Relaxed point defects in Ho2TeSiO4 (Pbcm)

Each is one defect in a periodic cell, named by the atoms that it adds and removes. Nearby atoms may have rearranged, and its site needn't be the most stable one. Unless it was free, the lattice is the bulk crystal's, which may come from another functional.

Ho in place of one O atom (Ho33O63Si16Te16, charge +1, atomic moments summing to 1.9 μB), loosely relaxed in r2SCAN:
128
Lattice="0 6.9335 -10.9916 0 6.9335 10.9916 12.1403 6.9335 0" pbc="T T T"
Te 2.579 9.641 -8.252
Ho 0.581 7.112 -8.21
Ho 5.507 10.726 -8.211
Te 9.654 13.174 -8.228
O 5.734 8.677 -6.889
O 0.271 5.251 -6.763
O 6.423 12.256 -6.783
O 11.826 15.71 -6.794
O 7.747 14.368 -5.857
O 1.641 7.414 -5.835
O 4.47 10.86 -5.839
O 10.413 10.874 -5.799
Si 6.741 8.666 -5.553
Si 0.69 8.683 -5.484
Si 5.403 12.141 -5.486
Si 11.41 12.113 -5.474
Ho 8.433 12.157 -5.477
Ho 9.786 15.603 -5.513
Ho 3.705 8.696 -5.435
Ho 2.3 5.255 -5.278
O 7.697 9.932 -5.195
O 4.406 6.439 -5.148
O 1.688 9.922 -5.13
O 10.469 13.392 -5.124
O 0.278 5.093 -4.161
O 5.734 8.586 -4.246
O 6.427 12.067 -4.192
O 11.806 15.539 -4.196
Ho 5.441 6.746 -2.76
Te 2.478 7.601 -2.768
Te 8.54 7.64 -2.777
Ho 6.734 10.205 -2.761
Ho 5.489 13.704 -2.808
Te 8.562 14.561 -2.769
Ho 0.602 3.255 -2.713
Te 3.591 4.162 -2.732
Ho 0.653 10.2 -2.732
Te 3.618 11.093 -2.719
Te 9.635 11.098 -2.727
Ho 11.447 13.678 -2.741
O 0.316 5.157 -1.328
O 6.405 5.177 -1.293
O 5.755 8.616 -1.328
O 11.794 8.558 -1.304
O 0.301 12.076 -1.308
O 6.36 12.145 -1.261
O 5.79 15.497 -1.341
O 11.8 15.531 -1.313
O 1.574 3.034 -0.41
O 4.417 6.542 -0.361
O 10.436 6.467 -0.357
O 1.638 9.944 -0.372
O 7.714 9.968 -0.379
O 10.481 13.396 -0.352
O 7.708 16.868 -0.379
Ho 2.348 5.318 -0.051
Ho 3.711 8.751 -0.079
Ho 2.303 12.21 -0.051
O 4.381 13.48 -0.069
Si 0.677 1.727 -0.004
Ho 8.42 5.211 0.005
Si 5.382 5.286 -0.002
Si 0.667 8.683 -0.004
Si 6.762 8.699 -0.018
Ho 9.768 8.695 -0.028
Si 11.464 12.141 -0.007
Ho 8.434 12.205 -0.034
Ho 9.737 15.634 -0.046
Si 11.414 19.083 -0.012
Si 5.373 12.173 0.052
Si 6.68 15.645 0.165
O 4.387 4.045 0.31
O 1.652 7.427 0.306
O 7.745 7.451 0.333
O 10.492 10.886 0.342
O 1.688 14.373 0.315
O 7.787 14.38 0.334
O 10.45 17.825 0.346
O 4.396 10.918 0.364
O 0.383 5.253 1.266
O 6.404 5.34 1.298
O 11.811 8.742 1.298
O 5.746 8.772 1.28
O 0.294 12.232 1.277
O 11.802 15.69 1.294
O 6.366 12.265 1.368
Ho 4.578 14.623 1.926
Ho 6.76 7.188 2.743
Te 2.528 9.431 2.706
Te 8.575 9.727 2.727
Ho 11.516 10.573 2.725
Te 8.559 16.652 2.725
Ho 11.5 17.518 2.728
Te 3.58 6.146 2.764
Ho 0.679 7.09 2.762
Ho 5.446 10.563 2.76
Te 9.873 13.121 2.761
Te 3.12 12.564 2.935
Ho 7.203 13.928 2.908
O 0.377 5.207 4.225
O 5.767 8.759 4.193
O 6.418 12.169 4.237
O 11.806 15.714 4.201
O 1.626 7.398 5.137
O 7.76 14.351 5.145
O 4.422 10.837 5.206
O 10.467 10.873 5.181
Ho 2.364 5.224 5.537
Si 0.688 8.682 5.492
Ho 3.72 8.683 5.477
Si 6.779 8.691 5.499
Si 5.384 12.105 5.52
Si 11.472 12.107 5.506
Ho 9.789 15.62 5.499
Ho 8.454 12.115 5.6
O 1.683 9.923 5.842
O 7.767 9.931 5.849
O 4.431 6.457 5.86
O 10.516 13.38 5.874
O 0.338 5.096 6.815
O 5.758 8.604 6.79
O 6.399 12.05 6.828
O 11.805 15.543 6.794
Te 2.464 7.542 8.168
Ho 11.447 13.661 8.22
Ho 6.78 10.18 8.325
Te 9.669 11.096 8.273
Ho 3.66 8.993 10.466

Ho in place of one O atom (Ho33O63Si16Te16, charge +3), loosely relaxed in r2SCAN:
128
Lattice="0 6.9335 -10.9916 0 6.9335 10.9916 12.1403 6.9335 0" pbc="T T T"
Te 2.459 9.646 -8.341
Ho 0.532 7.192 -8.161
Ho 5.419 10.6 -8.234
Te 9.638 13.183 -8.248
O 0.325 5.223 -6.831
O 5.728 8.751 -6.81
O 6.388 12.259 -6.801
O 11.773 15.732 -6.805
O 1.593 7.414 -5.887
O 4.409 10.893 -5.879
O 10.45 10.886 -5.88
O 7.773 14.357 -5.833
Si 0.664 8.696 -5.517
Ho 3.707 8.697 -5.531
Si 6.747 8.684 -5.51
Si 11.447 12.126 -5.518
Si 5.366 12.161 -5.507
Ho 8.417 12.16 -5.503
Ho 9.77 15.634 -5.5
Ho 2.33 5.238 -5.418
O 4.388 6.472 -5.158
O 1.655 9.937 -5.188
O 7.717 9.943 -5.151
O 10.499 13.4 -5.164
O 0.319 5.111 -4.215
O 5.721 8.607 -4.216
O 6.389 12.074 -4.205
O 11.79 15.552 -4.216
Te 3.581 4.17 -2.769
Ho 5.424 6.754 -2.782
Te 2.461 7.64 -2.8
Te 8.52 7.64 -2.769
Ho 0.584 10.197 -2.822
Ho 6.752 10.209 -2.775
Te 3.573 11.057 -2.82
Te 9.642 11.127 -2.764
Ho 5.505 13.686 -2.758
Ho 11.449 13.679 -2.782
Ho 0.55 3.316 -2.673
Te 8.553 14.581 -2.741
O 0.286 12.096 -1.356
O 0.293 5.179 -1.319
O 6.409 5.153 -1.313
O 5.747 8.623 -1.325
O 11.79 8.584 -1.347
O 6.326 12.022 -1.288
O 5.763 15.588 -1.33
O 11.817 15.551 -1.3
Ho 2.339 12.848 -0.927
O 1.607 3.024 -0.424
O 4.407 6.493 -0.392
O 10.451 6.461 -0.362
O 7.753 9.942 -0.387
O 10.439 13.417 -0.355
O 4.431 13.498 -0.43
O 7.754 16.877 -0.351
O 1.672 9.929 -0.225
Si 0.78 1.613 -0.057
Ho 3.746 8.634 -0.125
Ho 3.758 15.844 -0.106
Ho 2.315 5.227 -0.031
Ho 8.423 5.235 -0.013
Si 5.395 5.257 -0.017
Si 0.674 8.649 0.007
Si 6.777 8.696 -0.022
Ho 9.822 8.687 -0.042
Ho 8.395 12.14 -0.012
Si 5.307 12.179 0.004
Si 11.414 12.162 -0.02
Si 6.761 15.633 -0.01
Ho 9.768 15.619 -0.026
Si 11.437 19.09 -0.021
O 4.404 4.015 0.317
O 1.67 7.407 0.315
O 7.728 7.43 0.337
O 10.462 10.894 0.34
O 4.227 10.992 0.373
O 7.704 14.357 0.354
O 10.508 17.822 0.377
O 11.83 8.7 1.245
O 0.301 5.295 1.272
O 6.394 5.314 1.29
O 5.733 8.808 1.255
O 6.329 12.227 1.294
O 0.34 12.277 1.278
O 5.722 15.725 1.27
O 11.83 15.694 1.327
Ho 2.274 11.252 1.453
Te 3.52 6.058 2.71
Ho 6.724 7.138 2.724
Te 8.551 9.694 2.727
Ho 11.463 10.591 2.67
Te 9.633 13.162 2.741
Ho 6.752 14.095 2.727
Te 8.492 16.643 2.739
Ho 0.54 7.056 2.752
Ho 5.548 10.584 2.817
Te 3.591 13.327 2.779
Ho 11.255 17.496 2.809
Te 2.758 9.142 2.92
O 0.3 5.252 4.174
O 5.771 8.74 4.216
O 6.399 12.256 4.182
O 11.811 15.697 4.177
O 4.419 10.91 5.097
O 7.732 14.372 5.126
O 1.62 7.382 5.206
O 10.431 10.901 5.158
Ho 2.335 5.219 5.451
Si 0.689 8.686 5.482
Si 6.798 8.671 5.503
Si 11.432 12.134 5.481
Si 5.381 12.166 5.482
Ho 8.428 12.167 5.508
Ho 9.759 15.621 5.512
Ho 3.797 8.753 5.637
O 1.702 9.932 5.756
O 7.742 9.947 5.845
O 10.484 13.413 5.848
O 4.383 6.474 5.861
O 0.315 5.127 6.778
O 5.784 8.597 6.81
O 6.393 12.077 6.779
O 11.802 15.577 6.778
Te 2.492 7.828 8.15
Ho 6.771 10.236 8.237
Ho 11.363 13.709 8.165
Te 9.66 11.108 8.254

Ho in place of one O atom (Ho33O63Si16Te16, charge +5), loosely relaxed in r2SCAN:
128
Lattice="0 6.9335 -10.9916 0 6.9335 10.9916 12.1403 6.9335 0" pbc="T T T"
Ho 0.487 7.106 -8.27
Te 2.777 9.369 -8.274
Te 9.652 13.23 -8.253
Ho 5.59 10.627 -8.234
O 5.792 8.57 -6.937
O 0.21 5.327 -6.764
O 6.416 12.308 -6.826
O 11.823 15.74 -6.828
O 1.642 7.434 -5.906
O 4.505 10.866 -5.911
O 4.221 6.528 -5.779
O 10.4 10.905 -5.842
O 7.82 14.4 -5.785
Si 6.766 8.594 -5.572
Si 0.692 8.696 -5.53
Si 11.375 12.15 -5.461
Si 5.401 12.171 -5.529
Ho 8.422 12.189 -5.496
Ho 9.793 15.656 -5.454
Ho 2.242 5.312 -5.334
Ho 3.692 8.825 -5.296
O 7.636 9.913 -5.184
O 1.679 9.954 -5.191
O 10.437 13.42 -5.094
O 5.736 8.455 -4.284
O 0.27 5.105 -4.172
O 6.422 12.081 -4.223
O 11.833 15.543 -4.216
Ho 6.763 10.15 -2.859
Te 3.651 4.109 -2.776
Te 2.505 7.524 -2.801
Te 8.548 7.627 -2.801
Ho 0.621 10.198 -2.782
Te 9.634 11.081 -2.788
Ho 5.531 13.675 -2.826
Ho 0.624 3.261 -2.723
Te 3.658 11.038 -2.744
Ho 11.446 13.683 -2.74
Te 8.551 14.548 -2.697
Ho 5.517 6.727 -2.639
O 0.318 5.123 -1.345
O 6.413 5.144 -1.263
O 5.788 8.615 -1.349
O 11.817 8.612 -1.305
O 0.27 12.04 -1.343
O 11.835 15.594 -1.305
O 5.747 15.426 -1.208
O 6.277 12.36 -1.122
O 10.434 6.492 -0.42
O 7.704 10.034 -0.427
O 10.523 13.429 -0.39
O 7.676 16.85 -0.362
O 1.663 3.018 -0.346
O 4.414 6.49 -0.337
O 1.719 9.959 -0.287
Ho 2.328 5.336 -0.156
Ho 3.77 8.835 -0.234
Ho 2.243 12.248 -0.166
Ho 8.459 12.251 -0.209
Ho 3.696 15.771 -0.242
Ho 9.779 8.742 -0.068
Ho 9.768 15.69 -0.077
Si 11.372 19.085 -0.057
Si 0.675 1.766 0.01
Si 5.392 5.246 0.042
Ho 8.42 5.258 -0.018
Si 0.703 8.718 0.009
Si 6.802 8.736 -0.037
Si 11.457 12.137 -0.026
Si 5.282 12.298 0.172
Si 6.699 15.613 0.202
O 1.633 7.42 0.29
O 7.797 7.492 0.289
O 4.438 10.928 0.32
O 10.434 10.921 0.289
O 4.189 13.534 0.316
O 10.391 17.846 0.317
O 4.472 3.956 0.408
O 1.595 14.357 0.403
O 7.818 14.388 0.435
O 0.209 12.243 1.249
O 0.358 5.229 1.256
O 6.414 5.371 1.33
O 5.809 8.772 1.264
O 11.803 8.823 1.306
O 11.862 15.773 1.327
O 6.154 12.479 1.559
Te 3.384 5.99 2.74
Ho 0.545 7.088 2.725
Ho 6.836 7.196 2.734
Te 3.034 8.743 2.74
Te 8.577 9.757 2.737
Ho 11.489 10.578 2.743
Te 9.876 13.106 2.731
Ho 7.368 14.084 2.741
Te 8.556 16.755 2.73
Ho 11.411 17.594 2.738
Ho 5.602 10.499 2.8
Te 2.705 11.705 2.758
Ho 4.433 13.9 2.785
O 6.29 12.411 4.049
O 0.364 5.24 4.217
O 5.82 8.708 4.231
O 11.874 15.761 4.157
O 4.519 10.857 5.133
O 7.864 14.368 5.069
O 1.663 7.421 5.21
O 10.453 10.91 5.167
Si 5.326 12.239 5.374
Si 0.722 8.714 5.472
Si 6.813 8.699 5.536
Si 11.462 12.136 5.498
Ho 9.811 15.668 5.544
Ho 2.332 5.327 5.632
Ho 8.449 12.19 5.636
Ho 3.777 8.793 5.722
O 4.411 6.474 5.826
O 1.732 9.958 5.769
O 7.721 10 5.887
O 10.521 13.421 5.86
O 6.293 12.306 6.689
O 0.322 5.118 6.817
O 5.799 8.593 6.845
O 11.846 15.586 6.78
Te 9.634 11.091 8.248
Ho 11.444 13.679 8.217
Te 2.504 7.516 8.292
Ho 6.769 10.135 8.392

Ho in place of one O atom (Ho33O63Si16Te16, charge -1), loosely relaxed in r2SCAN:
128
Lattice="0 6.9335 -10.9916 0 6.9335 10.9916 12.1403 6.9335 0" pbc="T T T"
Ho 0.526 7.001 -8.602
Te 2.447 9.662 -8.325
Ho 5.406 10.6 -8.267
Te 9.683 13.19 -8.262
O 0.327 5.278 -6.783
O 5.715 8.806 -6.81
O 6.362 12.179 -6.774
O 11.823 15.646 -6.829
O 7.743 14.314 -5.891
O 4.334 10.881 -5.754
O 10.469 10.868 -5.847
O 1.723 7.41 -5.73
Ho 9.812 15.578 -5.559
Ho 2.32 5.197 -5.523
Si 0.7 8.648 -5.54
Ho 3.687 8.644 -5.539
Si 6.726 8.715 -5.505
Si 5.353 12.114 -5.468
Ho 8.424 12.118 -5.498
Si 11.446 12.13 -5.504
O 1.645 9.941 -5.205
O 7.738 9.944 -5.185
O 10.45 13.37 -5.152
O 4.472 6.491 -5.142
O 0.301 5.138 -4.187
O 5.687 8.694 -4.218
O 6.374 12.026 -4.173
O 11.806 15.515 -4.237
Ho 5.395 6.797 -2.8
Te 8.391 7.712 -2.841
Ho 0.563 10.205 -2.769
Ho 11.47 13.689 -2.781
Te 8.551 14.572 -2.771
Ho 0.596 3.319 -2.675
Te 3.516 4.475 -2.748
Te 2.53 7.823 -2.725
Ho 6.707 10.237 -2.71
Te 9.638 11.102 -2.747
Ho 5.49 13.706 -2.728
Te 3.405 11.366 -2.586
O 11.839 8.519 -1.358
Ho 1.436 13.434 -1.352
O 6.379 5.128 -1.317
O 0.285 5.251 -1.32
O 5.706 8.605 -1.278
O 0.049 11.829 -1.314
O 6.444 12.063 -1.298
O 5.792 15.55 -1.279
O 11.814 15.526 -1.296
O 10.211 6.433 -0.604
O 1.479 3.182 -0.431
O 7.72 9.928 -0.371
O 4.398 6.434 -0.295
O 1.743 9.779 -0.283
O 4.532 13.424 -0.296
O 10.448 13.457 -0.312
O 7.754 16.885 -0.336
Ho 9.813 8.648 -0.072
Si 0.754 1.753 0.014
Si 5.385 5.179 -0.01
Ho 8.45 5.215 -0.035
Si 0.686 8.597 0.008
Si 6.766 8.664 -0.005
Si 5.474 12.163 0.031
Ho 8.476 12.181 -0.002
Si 11.429 12.193 -0.007
Si 6.803 15.618 0.015
Ho 9.803 15.743 -0.04
Ho 2.331 5.145 0.061
Ho 3.747 8.51 0.06
Ho 3.769 15.529 0.106
Si 11.464 19.324 0.173
O 4.422 3.913 0.343
O 7.739 7.407 0.311
O 10.443 10.936 0.295
O 1.628 7.327 0.39
O 4.634 10.817 0.439
O 7.795 14.384 0.356
O 10.428 17.974 0.475
Ho 2.534 11.577 0.66
O 0.283 5.282 1.313
O 6.386 5.276 1.302
O 5.773 8.673 1.321
O 11.762 8.871 1.258
O 6.495 12.267 1.324
O 5.786 15.687 1.32
O 11.798 15.656 1.294
O 0.483 11.777 1.485
Ho 0.62 7.097 2.735
Ho 6.761 7.106 2.725
Te 8.569 9.682 2.688
Ho 5.513 10.592 2.724
Ho 11.47 10.575 2.731
Te 3.573 6.191 2.796
Te 2.574 9.569 2.81
Te 9.656 13.159 2.781
Te 3.623 13.268 2.809
Ho 6.773 14.091 2.78
Te 8.538 16.638 2.753
Ho 11.441 17.476 2.774
O 0.329 5.302 4.202
O 5.781 8.737 4.16
O 6.411 12.191 4.192
O 11.835 15.62 4.209
O 4.394 10.884 5.139
O 10.482 10.863 5.11
O 7.659 14.362 5.105
O 1.694 7.403 5.264
Ho 3.775 8.622 5.376
Ho 9.764 15.6 5.436
Ho 2.324 5.196 5.527
Si 0.691 8.658 5.538
Si 6.805 8.66 5.457
Si 5.38 12.128 5.487
Ho 8.407 12.102 5.474
Si 11.431 12.126 5.478
O 7.786 9.91 5.742
O 1.642 9.946 5.81
O 10.42 13.363 5.844
O 4.412 6.458 5.88
O 0.274 5.125 6.796
O 5.799 8.608 6.752
O 6.403 12.016 6.776
O 11.776 15.526 6.798
Ho 11.081 13.637 8.145
Te 2.929 8.251 8.158
Ho 6.668 10.222 8.245
Te 9.561 11.007 8.196

Ho in place of one O atom (Ho33O63Si16Te16, charge -3, atomic moments summing to 1.8 μB), loosely relaxed in r2SCAN:
128
Lattice="0 6.9335 -10.9916 0 6.9335 10.9916 12.1403 6.9335 0" pbc="T T T"
Ho 5.412 10.724 -8.3
Ho 0.613 7.114 -8.228
Te 2.471 9.726 -8.238
Te 9.62 13.131 -8.23
O 0.246 5.255 -6.763
O 5.641 8.776 -6.826
O 11.806 15.686 -6.767
O 6.396 12.241 -6.739
O 7.708 14.354 -5.858
O 1.635 7.417 -5.816
O 4.376 10.892 -5.774
O 10.4 10.858 -5.816
Si 6.722 8.656 -5.587
Si 0.677 8.677 -5.465
Ho 3.704 8.673 -5.507
Ho 8.392 12.132 -5.483
Si 11.387 12.103 -5.478
Ho 9.771 15.584 -5.507
Si 5.369 12.136 -5.449
Ho 2.297 5.238 -5.29
O 7.703 9.909 -5.214
O 4.422 6.436 -5.123
O 1.654 9.923 -5.086
O 10.445 13.381 -5.142
O 0.262 5.094 -4.167
O 5.748 8.585 -4.237
O 6.392 12.035 -4.154
O 11.797 15.519 -4.175
Ho 5.436 6.74 -2.803
Te 2.489 7.626 -2.771
Te 8.539 7.637 -2.829
Te 9.651 11.065 -2.785
Te 8.574 14.542 -2.803
Ho 0.624 3.244 -2.72
Te 3.561 4.186 -2.684
Ho 0.671 10.208 -2.724
Ho 6.728 10.205 -2.74
Ho 11.459 13.674 -2.72
Te 3.631 11.054 -2.641
Ho 5.395 13.667 -2.624
O 5.81 15.483 -1.371
O 0.343 5.129 -1.338
O 6.397 5.186 -1.289
O 5.762 8.619 -1.343
O 11.774 8.569 -1.313
O 0.312 12.072 -1.31
O 11.837 15.548 -1.321
O 6.368 12.315 -1.144
O 7.781 9.895 -0.48
O 1.569 3.015 -0.409
O 10.443 6.461 -0.361
O 4.423 6.601 -0.35
O 1.663 9.947 -0.367
O 10.559 13.412 -0.407
O 4.189 13.551 -0.361
O 7.681 16.818 -0.364
Ho 8.46 12.2 -0.18
Ho 3.759 8.863 -0.097
Ho 9.732 15.648 -0.088
Si 0.656 1.729 -0.005
Ho 2.367 5.297 -0.008
Si 5.372 5.333 -0.007
Si 0.692 8.686 0
Si 6.791 8.681 -0.045
Ho 9.767 8.676 -0.039
Si 11.488 12.136 -0.018
Ho 2.422 12.249 -0.004
Si 11.438 19.088 -0.013
Ho 8.405 5.131 0.06
Si 6.639 15.511 0.242
O 4.355 4.119 0.331
O 1.666 7.427 0.308
O 7.76 7.424 0.304
O 10.503 10.889 0.304
O 1.6 14.344 0.338
O 7.967 14.37 0.295
O 10.465 17.83 0.344
Si 5.508 12.58 0.38
O 4.525 11.135 0.507
O 5.774 8.774 1.246
O 0.389 5.259 1.264
O 6.388 5.376 1.298
O 11.771 8.75 1.285
O 6.928 11.833 1.308
O 0.275 12.229 1.302
O 11.807 15.693 1.281
Ho 4.746 14.734 2.028
Ho 5.468 10.669 2.606
Ho 7.156 13.717 2.59
Te 2.52 9.49 2.69
Ho 11.526 10.563 2.741
Te 8.538 16.607 2.7
Ho 11.477 17.523 2.718
Te 3.605 6.237 2.804
Ho 0.683 7.112 2.761
Ho 6.734 7.194 2.786
Te 8.644 9.648 2.765
Te 9.909 13.124 2.788
Te 3.138 12.649 2.977
O 0.382 5.207 4.246
O 5.757 8.791 4.196
O 6.386 12.088 4.244
O 11.8 15.723 4.187
O 1.603 7.408 5.106
O 7.704 14.323 5.089
O 10.467 10.861 5.193
O 4.33 10.836 5.306
Ho 3.718 8.664 5.448
Ho 9.751 15.577 5.419
Ho 2.357 5.2 5.533
Si 0.667 8.685 5.489
Si 6.755 8.691 5.512
Si 5.356 12.069 5.524
Ho 8.4 12.105 5.529
Si 11.458 12.104 5.509
O 1.65 9.932 5.835
O 7.773 9.913 5.842
O 4.398 6.455 5.888
O 10.505 13.372 5.883
O 0.32 5.095 6.824
O 5.743 8.604 6.8
O 6.384 12.018 6.826
O 11.772 15.541 6.775
Te 2.404 7.589 8.131
Ho 11.446 13.659 8.221
Te 9.647 11.101 8.273
Ho 6.76 10.137 8.386
Ho 3.709 8.92 10.559

Ho in place of one O atom (Ho33O63Si16Te16, charge +2, atomic moments summing to 0.9 μB), loosely relaxed in r2SCAN:
128
Lattice="0 6.9335 -10.9916 0 6.9335 10.9916 12.1403 6.9335 0" pbc="T T T"
Te 2.458 9.638 -8.345
Ho 0.538 7.202 -8.179
Ho 5.407 10.596 -8.239
Te 9.604 13.188 -8.233
O 0.325 5.227 -6.831
O 5.735 8.741 -6.807
O 6.4 12.265 -6.809
O 11.774 15.733 -6.807
O 1.592 7.412 -5.878
O 4.428 10.889 -5.911
O 10.449 10.893 -5.875
O 7.782 14.361 -5.815
Si 0.667 8.697 -5.52
Ho 3.713 8.684 -5.535
Si 6.757 8.682 -5.509
Si 11.455 12.129 -5.515
Si 5.375 12.159 -5.52
Ho 8.421 12.165 -5.503
Ho 9.774 15.634 -5.507
Ho 2.346 5.229 -5.433
O 1.656 9.939 -5.201
O 7.725 9.943 -5.154
O 10.508 13.403 -5.158
O 4.414 6.474 -5.097
O 0.325 5.108 -4.213
O 5.737 8.605 -4.214
O 6.396 12.076 -4.215
O 11.79 15.559 -4.219
Te 3.621 10.977 -2.895
Te 3.585 4.19 -2.763
Ho 5.417 6.757 -2.778
Te 2.448 7.639 -2.785
Te 8.529 7.645 -2.765
Ho 0.576 10.189 -2.815
Ho 6.76 10.207 -2.776
Te 9.65 11.127 -2.76
Ho 5.505 13.686 -2.757
Ho 11.457 13.676 -2.783
Ho 0.575 3.307 -2.671
Te 8.559 14.587 -2.736
O 0.296 5.179 -1.315
O 6.403 5.153 -1.31
O 5.75 8.627 -1.324
O 11.791 8.574 -1.347
O 6.337 12.011 -1.292
O 0.278 12.09 -1.325
O 11.81 15.55 -1.294
O 5.762 15.591 -1.337
Ho 2.415 12.725 -1.022
O 4.459 13.504 -0.464
O 1.607 3.012 -0.431
O 4.405 6.5 -0.382
O 10.426 6.462 -0.355
O 7.763 9.938 -0.388
O 10.439 13.415 -0.353
O 7.748 16.872 -0.35
O 1.658 9.953 -0.24
Si 0.789 1.587 -0.058
Ho 3.742 8.672 -0.105
Ho 3.74 15.803 -0.109
Ho 2.319 5.228 -0.032
Ho 8.406 5.231 -0.007
Si 5.38 5.251 -0.018
Si 0.674 8.663 0.009
Si 6.777 8.701 -0.022
Ho 9.826 8.687 -0.038
Ho 8.391 12.132 -0.003
Si 5.299 12.171 -0.006
Si 11.419 12.167 -0.016
Si 6.752 15.628 -0.012
Ho 9.762 15.612 -0.014
Si 11.403 19.087 -0.012
O 4.397 4.001 0.306
O 1.671 7.426 0.328
O 7.719 7.431 0.341
O 10.468 10.897 0.345
O 4.198 11.002 0.324
O 7.694 14.351 0.351
O 10.459 17.816 0.354
O 11.823 8.702 1.241
O 0.306 5.306 1.275
O 6.384 5.308 1.288
O 5.735 8.827 1.253
O 6.316 12.216 1.291
O 5.715 15.719 1.268
O 11.832 15.713 1.33
O 0.198 12.253 1.359
Ho 2.146 11.337 1.452
Te 3.523 6.037 2.703
Ho 6.705 7.148 2.719
Te 8.548 9.709 2.728
Ho 11.469 10.598 2.666
Te 9.638 13.172 2.739
Ho 6.733 14.084 2.726
Te 8.476 16.633 2.74
Ho 0.577 7.083 2.76
Ho 5.502 10.601 2.824
Te 3.601 13.315 2.843
Ho 11.231 17.51 2.817
Te 2.809 9.188 2.919
O 0.307 5.255 4.172
O 5.787 8.745 4.22
O 6.412 12.256 4.201
O 11.809 15.711 4.175
O 4.436 10.91 5.122
O 7.745 14.371 5.134
O 1.611 7.386 5.173
O 10.439 10.904 5.158
Ho 2.343 5.225 5.447
Si 0.693 8.694 5.476
Si 6.805 8.675 5.509
Si 11.443 12.137 5.48
Si 5.394 12.169 5.502
Ho 8.436 12.164 5.504
Ho 9.767 15.62 5.515
Ho 3.799 8.745 5.624
O 4.391 6.471 5.842
O 1.704 9.936 5.761
O 10.496 13.415 5.847
O 7.753 9.948 5.851
O 0.323 5.123 6.78
O 5.788 8.597 6.812
O 6.414 12.074 6.793
O 11.807 15.579 6.774
Te 2.493 7.823 8.132
Ho 6.767 10.238 8.242
Te 9.66 11.12 8.248
Ho 11.388 13.712 8.174

Ho in place of one O atom (Ho33O63Si16Te16, charge +4, atomic moments summing to 0.7 μB), loosely relaxed in r2SCAN:
128
Lattice="0 6.9335 -10.9916 0 6.9335 10.9916 12.1403 6.9335 0" pbc="T T T"
Te 2.547 9.627 -8.336
Te 9.641 13.195 -8.253
Ho 0.502 7.178 -8.153
Ho 5.499 10.584 -8.233
O 0.338 5.181 -6.863
O 5.729 8.742 -6.815
O 6.367 12.295 -6.819
O 11.782 15.766 -6.816
O 1.575 7.419 -5.91
O 4.417 10.895 -5.854
O 10.429 10.898 -5.895
O 7.806 14.365 -5.824
Si 0.668 8.713 -5.525
Ho 3.719 8.734 -5.503
Si 6.748 8.688 -5.514
Si 11.458 12.113 -5.538
Si 5.351 12.186 -5.519
Ho 8.417 12.184 -5.485
Ho 9.777 15.655 -5.49
Ho 2.336 5.268 -5.395
O 4.377 6.479 -5.185
O 1.67 9.942 -5.186
O 7.697 9.963 -5.155
O 10.534 13.406 -5.181
O 0.328 5.086 -4.235
O 5.723 8.605 -4.217
O 6.368 12.116 -4.21
O 11.793 15.568 -4.223
Te 3.596 4.132 -2.789
Ho 5.447 6.755 -2.794
Te 2.456 7.607 -2.816
Te 8.529 7.643 -2.77
Ho 0.576 10.21 -2.823
Ho 6.753 10.219 -2.793
Te 3.568 11.048 -2.758
Te 9.639 11.128 -2.785
Ho 11.445 13.676 -2.807
Ho 0.561 3.288 -2.676
Ho 5.484 13.683 -2.718
Te 8.552 14.574 -2.739
O 0.295 12.087 -1.362
O 0.275 5.175 -1.347
O 6.4 5.186 -1.302
O 5.777 8.627 -1.345
O 11.791 8.588 -1.341
O 6.299 12 -1.268
O 5.77 15.6 -1.34
O 11.833 15.584 -1.287
Ho 2.324 12.798 -0.686
O 1.618 3.031 -0.43
O 10.471 6.46 -0.353
O 7.785 9.944 -0.402
O 10.436 13.428 -0.371
O 4.442 13.523 -0.419
O 7.754 16.886 -0.351
O 4.391 6.536 -0.345
Ho 2.296 5.301 -0.166
Ho 3.764 8.712 -0.231
O 1.692 9.961 -0.155
Ho 3.764 15.882 -0.163
Si 0.786 1.625 -0.055
Ho 9.769 15.63 -0.055
Si 5.381 5.29 -0.007
Ho 8.427 5.253 -0.027
Si 0.688 8.668 0.021
Si 6.804 8.705 -0.037
Ho 9.832 8.695 -0.05
Ho 8.387 12.144 -0.032
Si 5.279 12.184 0.024
Si 11.403 12.168 -0.036
Si 6.761 15.639 -0.014
Si 11.455 19.084 -0.022
O 4.397 4.039 0.294
O 1.678 7.419 0.274
O 7.748 7.437 0.337
O 10.451 10.898 0.318
O 7.693 14.356 0.347
O 4.135 11.045 0.414
O 10.518 17.827 0.401
O 5.773 8.839 1.237
O 0.41 12.271 1.241
O 0.284 5.304 1.251
O 6.369 5.352 1.309
O 11.851 8.715 1.257
O 6.31 12.211 1.304
O 5.722 15.738 1.263
O 11.859 15.717 1.351
Ho 2.24 11.07 1.678
Te 3.259 5.726 2.704
Ho 6.79 7.164 2.72
Te 8.57 9.7 2.731
Ho 11.462 10.604 2.651
Te 9.607 13.149 2.733
Te 3.531 13.32 2.738
Ho 6.738 14.084 2.713
Te 8.468 16.626 2.735
Ho 0.475 7.048 2.783
Te 3.019 8.765 2.84
Ho 5.598 10.569 2.841
Ho 11.176 17.489 2.793
O 0.265 5.226 4.182
O 5.813 8.729 4.224
O 6.399 12.276 4.176
O 11.811 15.734 4.152
O 4.424 10.912 5.066
O 7.745 14.386 5.136
O 1.576 7.376 5.17
O 10.389 10.91 5.193
Si 0.694 8.709 5.451
Si 6.813 8.662 5.524
Si 11.407 12.133 5.488
Si 5.375 12.175 5.468
Ho 8.423 12.189 5.527
Ho 9.759 15.644 5.539
Ho 2.304 5.268 5.572
Ho 3.793 8.783 5.693
O 1.741 9.935 5.677
O 4.342 6.493 5.788
O 7.737 9.953 5.87
O 10.484 13.43 5.853
O 0.292 5.121 6.787
O 5.789 8.578 6.822
O 6.382 12.089 6.771
O 11.819 15.611 6.759
Te 2.463 7.712 8.184
Ho 6.775 10.237 8.235
Ho 11.39 13.709 8.173
Te 9.658 11.111 8.274
